Relaxed structures: Fm-3m LiCl(100) on I23 Bi12GeO20(100)

8 cells of LiCl(100) on 1 of Bi12GeO20(100), with [010] along [001]; the film is strained by −0.5% and −0.5% in the plane and +0.6% along its normal. The learned potential PET-MAD placed the film on the substrate, for up to three pairs of terminations. DFT then relaxed up to 6 Å on each side of the interface, with the rest of the substrate held and the rest of the film rigid, and the same atoms of each slab alone.

The interface (48 Bi, 64 Cl, 4 Ge, 64 Li and 80 O atoms), relaxed in r2SCAN+rVV10:
260
Lattice="10.1127 0 0 0 10.1127 0 0 0 53.76" pbc="T T F"
O 3.459 5.045 7.095
O 6.66 5.067 7.098
Bi 6.849 0.262 7.596
Bi 5 3.392 7.551
Bi 5.116 6.715 7.551
Bi 3.261 9.844 7.599
O 7.903 2.098 7.92
O 2.202 8.006 7.915
O 0.222 3.726 8.052
O 9.889 6.387 8.052
O 5.136 1.267 8.242
O 4.972 8.838 8.248
Bi 1.959 4.95 8.598
Bi 8.158 5.164 8.604
O 3.146 3.088 8.799
O 6.968 7.024 8.803
Bi 9.818 1.906 8.863
Bi 0.289 8.207 8.864
O 2.481 0.173 9.465
O 7.629 9.938 9.465
O 5.867 3.922 9.563
O 4.243 6.187 9.561
Bi 3.268 1.909 10.597
O 8.792 2.553 10.638
O 1.318 7.559 10.636
Bi 6.843 8.205 10.598
Ge 5.055 5.056 10.66
Bi 6.854 1.759 10.901
O 1.328 2.568 10.884
O 8.782 7.541 10.887
Bi 3.256 8.353 10.9
O 3.977 4.139 11.69
O 6.13 5.974 11.694
O 7.649 0.158 12.124
O 2.467 9.956 12.122
Bi 8.288 4.904 12.507
Bi 1.825 5.208 12.507
Bi 0.152 1.771 12.562
Bi 9.961 8.342 12.562
O 7.036 3.077 12.716
O 3.077 7.036 12.716
O 4.934 1.349 13.237
O 5.179 8.764 13.237
O 9.99 3.708 13.293
O 0.123 6.405 13.293
O 1.98 1.98 13.813
O 8.133 8.133 13.813
Bi 3.231 0.152 14.023
Bi 5.208 3.286 13.968
Bi 4.904 6.827 13.968
Bi 6.881 9.961 14.023
O 2.557 4.934 14.444
O 7.556 5.179 14.444
O 9.09 1.023 14.77
O 1.023 9.09 14.77
Bi 1.771 3.231 15.641
Bi 8.342 6.881 15.641
O 6.405 2.5 15.67
O 3.708 7.613 15.671
Ge 0 0 15.793
O 3.708 2.5 15.916
Bi 8.342 3.231 15.945
Bi 1.771 6.881 15.945
O 6.405 7.613 15.916
O 1.023 1.023 16.816
O 9.09 9.09 16.816
O 7.556 4.934 17.142
O 2.557 5.179 17.142
Bi 6.881 0.152 17.564
Bi 4.904 3.286 17.618
Bi 5.208 6.827 17.618
Bi 3.231 9.961 17.564
O 8.133 1.98 17.773
O 1.98 8.133 17.773
O 5.179 1.349 18.35
O 0.123 3.708 18.293
O 9.99 6.405 18.293
O 4.934 8.764 18.35
O 3.077 3.077 18.87
O 7.036 7.036 18.87
Bi 9.961 1.771 19.024
Bi 0.152 8.342 19.024
Bi 1.825 4.904 19.079
Bi 8.288 5.208 19.079
O 2.5 0.123 19.501
O 7.613 9.99 19.501
O 6.079 4.033 19.826
O 4.033 6.079 19.826
Bi 3.286 1.825 20.697
O 8.764 2.557 20.727
O 1.349 7.556 20.727
Bi 6.827 8.288 20.697
Ge 5.056 5.056 20.849
Bi 6.827 1.825 21.002
O 1.349 2.557 20.972
O 8.764 7.556 20.972
Bi 3.286 8.288 21.002
O 3.96 4.087 21.857
O 6.154 6.02 21.854
O 7.586 0.12 22.209
O 2.481 9.955 22.227
Bi 0.158 1.707 22.637
Bi 8.16 4.909 22.649
Bi 1.95 5.171 22.629
O 6.94 3.18 22.707
O 3.163 6.894 22.672
Bi 9.934 8.369 22.663
O 4.949 1.323 23.256
O 5.124 8.723 23.281
O 9.686 3.514 23.596
O 0.473 6.592 23.641
O 1.927 1.991 23.932
O 8.124 8.035 23.867
Bi 4.933 6.805 24.133
Bi 3.323 0.126 24.154
Bi 5.182 3.207 24.195
Bi 6.813 9.933 24.163
O 9.043 1.037 24.645
O 2.502 5.025 24.663
O 7.615 5.034 24.674
O 0.873 9.039 24.978
O 6.619 2.266 25.46
O 3.477 7.709 25.463
Bi 8.517 3.103 25.584
Bi 1.591 6.902 25.631
O 3.918 2.151 25.774
O 6.179 7.652 25.829
Ge 9.923 0.038 25.851
Bi 2.013 2.956 25.869
Bi 8.141 7.127 25.863
O 8.609 9.255 26.574
O 0.685 1.295 26.687
Li 5.382 2.047 27.084
Li 4.736 7.804 27.061
Cl 5.711 4.449 27.791
Cl 0.051 4.789 28.02
Cl 5.26 9.867 28.122
Li 7.803 9.6 28.289
Cl 2.969 6.785 28.546
Li 0.419 1.618 28.582
Cl 8.132 1.942 28.579
Cl 2.825 2.296 28.783
Cl 7.925 7.151 28.845
Li 7.857 4.604 28.875
Cl 0.721 9.338 28.859
Li 3.044 9.973 28.936
Li 3.662 4.563 28.963
Li 0.304 6.99 29.031
Li 8.003 1.958 31.148
Li 3.071 7.081 31.231
Cl 0.461 2.02 31.283
Li 3.04 2.058 31.313
Cl 5.528 2.051 31.31
Cl 8.051 4.521 31.255
Cl 3.047 4.566 31.316
Li 7.942 7.131 31.304
Li 0.445 9.583 31.301
Cl 3.079 9.608 31.305
Cl 8.04 9.607 31.295
Li 0.477 4.47 31.444
Cl 0.489 6.966 31.363
Cl 5.505 7.04 31.353
Li 5.573 9.619 31.382
Li 5.583 4.534 31.53
Li 0.481 2.006 33.877
Cl 3.009 2.006 33.877
Li 5.537 2.006 33.877
Cl 8.065 2.006 33.877
Cl 0.481 4.535 33.877
Li 3.009 4.535 33.877
Cl 5.537 4.535 33.877
Li 8.065 4.535 33.877
Li 0.481 7.063 33.877
Cl 3.009 7.063 33.877
Li 5.537 7.063 33.877
Cl 8.065 7.063 33.877
Cl 0.481 9.591 33.877
Li 3.009 9.591 33.877
Cl 5.537 9.591 33.877
Li 8.065 9.591 33.877
Cl 0.481 2.006 36.433
Li 3.009 2.006 36.433
Cl 5.537 2.006 36.433
Li 8.065 2.006 36.433
Li 0.481 4.535 36.433
Cl 3.009 4.535 36.433
Li 5.537 4.535 36.433
Cl 8.065 4.535 36.433
Cl 0.481 7.063 36.433
Li 3.009 7.063 36.433
Cl 5.537 7.063 36.433
Li 8.065 7.063 36.433
Li 0.481 9.591 36.433
Cl 3.009 9.591 36.433
Li 5.537 9.591 36.433
Cl 8.065 9.591 36.433
Li 0.481 2.006 38.988
Cl 3.009 2.006 38.988
Li 5.537 2.006 38.988
Cl 8.065 2.006 38.988
Cl 0.481 4.535 38.988
Li 3.009 4.535 38.988
Cl 5.537 4.535 38.988
Li 8.065 4.535 38.988
Li 0.481 7.063 38.988
Cl 3.009 7.063 38.988
Li 5.537 7.063 38.988
Cl 8.065 7.063 38.988
Cl 0.481 9.591 38.988
Li 3.009 9.591 38.988
Cl 5.537 9.591 38.988
Li 8.065 9.591 38.988
Cl 0.481 2.006 41.544
Li 3.009 2.006 41.544
Cl 5.537 2.006 41.544
Li 8.065 2.006 41.544
Li 0.481 4.535 41.544
Cl 3.009 4.535 41.544
Li 5.537 4.535 41.544
Cl 8.065 4.535 41.544
Cl 0.481 7.063 41.544
Li 3.009 7.063 41.544
Cl 5.537 7.063 41.544
Li 8.065 7.063 41.544
Li 0.481 9.591 41.544
Cl 3.009 9.591 41.544
Li 5.537 9.591 41.544
Cl 8.065 9.591 41.544
Li 0.49 2.012 44.138
Cl 3.009 2.005 44.071
Li 5.546 2.012 44.138
Cl 8.065 2.005 44.071
Cl 0.481 4.533 44.071
Li 3.018 4.54 44.138
Cl 5.537 4.533 44.071
Li 8.074 4.54 44.138
Li 0.49 7.068 44.138
Cl 3.009 7.061 44.071
Li 5.546 7.068 44.138
Cl 8.065 7.061 44.071
Cl 0.481 9.589 44.071
Li 3.018 9.597 44.138
Cl 5.537 9.589 44.071
Li 8.074 9.597 44.138
Li 3.012 2.01 46.508
Li 8.068 2.01 46.508
Li 0.484 4.538 46.508
Li 5.54 4.538 46.508
Li 3.012 7.066 46.508
Li 8.068 7.066 46.508
Li 0.484 9.595 46.508
Li 5.54 9.595 46.508
Cl 0.484 2.006 46.684
Cl 5.54 2.006 46.684
Cl 3.012 4.534 46.684
Cl 8.068 4.534 46.684
Cl 0.484 7.062 46.684
Cl 5.54 7.062 46.684
Cl 3.012 9.59 46.684
Cl 8.068 9.59 46.684

The strained slab of Fm-3m LiCl(100) alone (64 Cl and 64 Li atoms), relaxed in r2SCAN+rVV10:
128
Lattice="10.1127 0 0 0 10.1127 0 0 0 32" pbc="T T F"
Cl 3.012 2.012 7.027
Cl 8.063 2.009 7.026
Cl 0.482 4.537 7.024
Cl 5.54 4.543 7.031
Cl 3.008 7.066 7.029
Cl 8.072 7.066 7.027
Cl 0.486 9.595 7.027
Cl 5.538 9.591 7.023
Li 0.483 2.015 7.211
Li 5.539 2.021 7.21
Li 8.067 4.545 7.213
Li 3.005 4.551 7.213
Li 0.484 7.081 7.216
Li 5.548 7.074 7.213
Li 3.017 9.601 7.21
Li 8.068 9.603 7.21
Cl 0.484 2.01 9.639
Li 3.012 2.014 9.559
Cl 5.54 2.012 9.637
Li 8.066 2.014 9.564
Li 0.483 4.54 9.56
Cl 3.012 4.54 9.641
Li 5.539 4.543 9.562
Cl 8.068 4.54 9.641
Cl 0.483 7.067 9.64
Li 3.012 7.07 9.562
Cl 5.539 7.069 9.639
Li 8.069 7.07 9.567
Li 0.484 9.598 9.562
Cl 3.012 9.596 9.638
Li 5.538 9.598 9.557
Cl 8.068 9.596 9.639
Li 0.483 2.012 12.169
Cl 3.011 2.012 12.169
Li 5.539 2.012 12.169
Cl 8.067 2.012 12.169
Cl 0.483 4.541 12.169
Li 3.011 4.541 12.169
Cl 5.539 4.541 12.169
Li 8.067 4.541 12.169
Li 0.483 7.069 12.169
Cl 3.011 7.069 12.169
Li 5.539 7.069 12.169
Cl 8.067 7.069 12.169
Cl 0.483 9.597 12.169
Li 3.011 9.597 12.169
Cl 5.539 9.597 12.169
Li 8.067 9.597 12.169
Cl 0.483 2.012 14.725
Li 3.011 2.012 14.725
Cl 5.539 2.012 14.725
Li 8.067 2.012 14.725
Li 0.483 4.541 14.725
Cl 3.011 4.541 14.725
Li 5.539 4.541 14.725
Cl 8.067 4.541 14.725
Cl 0.483 7.069 14.725
Li 3.011 7.069 14.725
Cl 5.539 7.069 14.725
Li 8.067 7.069 14.725
Li 0.483 9.597 14.725
Cl 3.011 9.597 14.725
Li 5.539 9.597 14.725
Cl 8.067 9.597 14.725
Li 0.483 2.012 17.281
Cl 3.011 2.012 17.281
Li 5.539 2.012 17.281
Cl 8.067 2.012 17.281
Cl 0.483 4.541 17.281
Li 3.011 4.541 17.281
Cl 5.539 4.541 17.281
Li 8.067 4.541 17.281
Li 0.483 7.069 17.281
Cl 3.011 7.069 17.281
Li 5.539 7.069 17.281
Cl 8.067 7.069 17.281
Cl 0.483 9.597 17.281
Li 3.011 9.597 17.281
Cl 5.539 9.597 17.281
Li 8.067 9.597 17.281
Cl 0.483 2.012 19.836
Li 3.011 2.012 19.836
Cl 5.539 2.012 19.836
Li 8.067 2.012 19.836
Li 0.483 4.541 19.836
Cl 3.011 4.541 19.836
Li 5.539 4.541 19.836
Cl 8.067 4.541 19.836
Cl 0.483 7.069 19.836
Li 3.011 7.069 19.836
Cl 5.539 7.069 19.836
Li 8.067 7.069 19.836
Li 0.483 9.597 19.836
Cl 3.011 9.597 19.836
Li 5.539 9.597 19.836
Cl 8.067 9.597 19.836
Li 0.492 2.018 22.43
Cl 3.011 2.011 22.364
Li 5.548 2.018 22.43
Cl 8.067 2.011 22.364
Cl 0.483 4.539 22.364
Li 3.02 4.546 22.43
Cl 5.539 4.539 22.364
Li 8.076 4.546 22.43
Li 0.492 7.074 22.43
Cl 3.011 7.067 22.364
Li 5.548 7.074 22.43
Cl 8.067 7.067 22.364
Cl 0.483 9.595 22.364
Li 3.02 9.602 22.43
Cl 5.539 9.595 22.364
Li 8.076 9.602 22.43
Li 3.014 2.016 24.8
Li 8.07 2.016 24.8
Li 0.486 4.544 24.8
Li 5.542 4.544 24.8
Li 3.014 7.072 24.8
Li 8.07 7.072 24.8
Li 0.486 9.601 24.8
Li 5.542 9.601 24.8
Cl 0.485 2.012 24.977
Cl 5.542 2.012 24.977
Cl 3.014 4.54 24.977
Cl 8.07 4.54 24.977
Cl 0.485 7.068 24.977
Cl 5.542 7.068 24.977
Cl 3.014 9.596 24.977
Cl 8.07 9.596 24.977

The interface (48 Bi, 64 Cl, 4 Ge, 64 Li and 80 O atoms), relaxed in r2SCAN+rVV10:
260
Lattice="10.1127 0 0 0 10.1127 0 0 0 53.76" pbc="T T F"
O 8.972 1.001 6.88
O 1.145 9.11 6.884
Ge 0.001 0 7.72
Bi 8.149 2.859 7.717
Bi 1.971 7.251 7.712
O 6.221 2.245 7.776
O 3.896 7.87 7.782
Bi 1.538 3.21 8.099
Bi 8.581 6.895 8.099
O 3.36 2.311 8.285
O 6.755 7.786 8.284
O 0.919 1.095 8.791
O 9.195 9.016 8.789
O 7.653 5.002 8.947
O 2.462 5.104 8.946
Bi 6.803 0.087 9.41
Bi 4.951 3.212 9.36
Bi 5.166 6.891 9.364
Bi 3.314 10.018 9.412
O 8.195 2.045 9.695
O 1.918 8.063 9.692
O 0.509 3.506 10.032
O 9.601 6.607 10.034
O 5.13 1.319 10.28
O 4.985 8.787 10.281
Bi 9.955 1.7 10.961
O 3.253 3.267 10.985
Bi 2.003 4.959 11.006
Bi 8.112 5.151 11.008
O 6.859 6.84 10.987
Bi 0.159 8.413 10.96
O 2.491 0.169 11.361
O 7.625 9.943 11.361
O 6.146 4.064 11.771
O 3.967 6.046 11.768
Bi 3.286 1.825 12.61
O 8.764 2.557 12.64
O 1.349 7.556 12.64
Bi 6.827 8.288 12.61
Ge 5.056 5.056 12.762
Bi 6.827 1.825 12.914
O 1.349 2.557 12.885
O 8.764 7.556 12.885
Bi 3.286 8.288 12.914
O 4.033 4.033 13.785
O 6.079 6.079 13.785
O 7.613 0.123 14.111
O 2.5 9.99 14.111
Bi 8.288 4.904 14.533
Bi 1.825 5.208 14.533
Bi 0.152 1.771 14.587
Bi 9.961 8.342 14.587
O 7.036 3.077 14.742
O 3.077 7.036 14.742
O 4.934 1.349 15.262
O 9.99 3.708 15.319
O 0.123 6.405 15.319
O 5.179 8.764 15.262
O 1.98 1.98 15.839
O 8.133 8.133 15.839
Bi 3.231 0.152 16.048
Bi 5.208 3.286 15.993
Bi 4.904 6.827 15.993
Bi 6.881 9.961 16.048
O 2.557 4.934 16.47
O 7.556 5.179 16.47
O 9.09 1.023 16.796
O 1.023 9.09 16.796
O 6.405 2.5 17.696
Bi 1.771 3.231 17.666
Bi 8.342 6.881 17.666
O 3.708 7.613 17.696
Ge 0 0 17.819
O 3.708 2.5 17.941
O 6.405 7.613 17.941
Bi 8.342 3.231 17.971
Bi 1.771 6.881 17.971
O 1.023 1.023 18.842
O 9.09 9.09 18.842
O 7.556 4.934 19.167
O 2.557 5.179 19.167
Bi 6.881 0.152 19.589
Bi 4.904 3.286 19.644
Bi 5.208 6.827 19.644
Bi 3.231 9.961 19.589
O 8.133 1.98 19.798
O 1.98 8.133 19.798
O 0.123 3.708 20.318
O 9.99 6.405 20.318
O 5.179 1.349 20.375
O 4.934 8.764 20.375
O 3.077 3.077 20.895
O 7.036 7.036 20.895
Bi 9.961 1.771 21.05
Bi 0.152 8.342 21.05
Bi 1.825 4.904 21.104
Bi 8.288 5.208 21.104
O 2.487 0.148 21.502
O 7.628 9.965 21.501
O 6.124 4.128 21.906
O 3.988 5.987 21.909
Bi 3.238 1.767 22.731
O 8.784 2.536 22.744
O 1.331 7.58 22.747
Bi 6.878 8.347 22.732
O 1.286 2.531 22.924
Ge 5.057 5.058 22.933
O 8.83 7.583 22.923
Bi 6.84 1.883 22.986
Bi 3.275 8.232 22.988
O 4.232 3.957 24.062
O 5.883 6.156 24.062
O 7.541 0.158 24.155
O 2.576 9.959 24.158
Bi 0.277 1.894 24.715
Bi 9.841 8.22 24.714
O 6.984 3.095 24.773
O 3.134 7.022 24.777
Bi 8.248 5.009 24.969
Bi 1.873 5.107 24.973
O 2.244 2.157 25.52
O 9.966 3.736 25.535
O 0.153 6.38 25.538
O 7.872 7.958 25.517
O 5.03 1.293 25.556
O 5.089 8.826 25.554
Bi 5.244 3.396 25.984
Bi 4.877 6.723 25.985
Bi 3.224 0.336 26.082
Bi 6.896 9.781 26.08
O 7.021 5.025 26.608
O 3.107 5.09 26.608
Li 2.601 5.006 28.392
Li 7.542 5.104 28.387
Cl 0.021 10.111 28.413
Cl 7.536 2.441 28.827
Cl 0.021 5.054 28.843
Cl 2.62 7.669 28.826
Cl 2.619 2.434 28.92
Li 0.023 2.606 28.915
Li 0.018 7.501 28.913
Cl 7.538 7.674 28.92
Cl 5.077 10.11 29.02
Cl 5.074 5.054 29.117
Li 7.699 0.025 29.219
Li 2.459 10.084 29.221
Li 5.08 2.542 29.311
Li 5.079 7.566 29.311
Cl 0.017 2.475 31.428
Li 0.022 5.054 31.361
Cl 0.029 7.634 31.428
Li 2.529 2.596 31.476
Li 7.63 2.603 31.479
Li 2.528 7.506 31.48
Li 7.63 7.513 31.475
Cl 7.644 0.007 31.566
Cl 5.087 2.502 31.625
Cl 2.524 5.055 31.556
Li 5.079 5.054 31.563
Cl 7.633 5.054 31.555
Cl 5.071 7.606 31.625
Cl 2.514 10.102 31.567
Li 5.079 10.111 31.584
Li 0.023 10.111 31.681
Li 0.023 2.526 34.101
Cl 2.551 2.526 34.101
Li 5.079 2.526 34.101
Cl 7.607 2.526 34.101
Cl 0.023 5.054 34.101
Li 2.551 5.054 34.101
Cl 5.079 5.054 34.101
Li 7.607 5.054 34.101
Li 0.023 7.582 34.101
Cl 2.551 7.582 34.101
Li 5.079 7.582 34.101
Cl 7.607 7.582 34.101
Cl 0.023 10.111 34.101
Li 2.551 10.111 34.101
Cl 5.079 10.111 34.101
Li 7.607 10.111 34.101
Cl 0.023 2.526 36.657
Li 2.551 2.526 36.657
Cl 5.079 2.526 36.657
Li 7.607 2.526 36.657
Li 0.023 5.054 36.657
Cl 2.551 5.054 36.657
Li 5.079 5.054 36.657
Cl 7.607 5.054 36.657
Cl 0.023 7.582 36.657
Li 2.551 7.582 36.657
Cl 5.079 7.582 36.657
Li 7.607 7.582 36.657
Li 0.023 10.111 36.657
Cl 2.551 10.111 36.657
Li 5.079 10.111 36.657
Cl 7.607 10.111 36.657
Li 0.023 2.526 39.212
Cl 2.551 2.526 39.212
Li 5.079 2.526 39.212
Cl 7.607 2.526 39.212
Cl 0.023 5.054 39.212
Li 2.551 5.054 39.212
Cl 5.079 5.054 39.212
Li 7.607 5.054 39.212
Li 0.023 7.582 39.212
Cl 2.551 7.582 39.212
Li 5.079 7.582 39.212
Cl 7.607 7.582 39.212
Cl 0.023 10.111 39.212
Li 2.551 10.111 39.212
Cl 5.079 10.111 39.212
Li 7.607 10.111 39.212
Cl 0.023 2.526 41.768
Li 2.551 2.526 41.768
Cl 5.079 2.526 41.768
Li 7.607 2.526 41.768
Li 0.023 5.054 41.768
Cl 2.551 5.054 41.768
Li 5.079 5.054 41.768
Cl 7.607 5.054 41.768
Cl 0.023 7.582 41.768
Li 2.551 7.582 41.768
Cl 5.079 7.582 41.768
Li 7.607 7.582 41.768
Li 0.023 10.111 41.768
Cl 2.551 10.111 41.768
Li 5.079 10.111 41.768
Cl 7.607 10.111 41.768
Cl 2.551 2.525 44.295
Cl 7.607 2.525 44.295
Cl 0.022 5.053 44.295
Cl 5.079 5.053 44.295
Cl 2.551 7.581 44.295
Cl 7.607 7.581 44.295
Cl 0.022 10.109 44.295
Cl 5.079 10.109 44.295
Li 2.56 0.004 44.362
Li 7.616 0.004 44.362
Li 0.031 2.532 44.362
Li 5.088 2.532 44.362
Li 2.56 5.06 44.362
Li 7.616 5.06 44.362
Li 0.031 7.588 44.362
Li 5.088 7.588 44.362
Li 0.025 0.002 46.732
Li 5.082 0.002 46.732
Li 2.554 2.53 46.732
Li 7.61 2.53 46.732
Li 0.025 5.058 46.732
Li 5.082 5.058 46.732
Li 2.554 7.586 46.732
Li 7.61 7.586 46.732
Cl 0.025 2.525 46.908
Cl 5.082 2.525 46.908
Cl 2.554 5.054 46.908
Cl 7.61 5.054 46.908
Cl 0.025 7.582 46.908
Cl 5.082 7.582 46.908
Cl 2.554 10.11 46.908
Cl 7.61 10.11 46.908
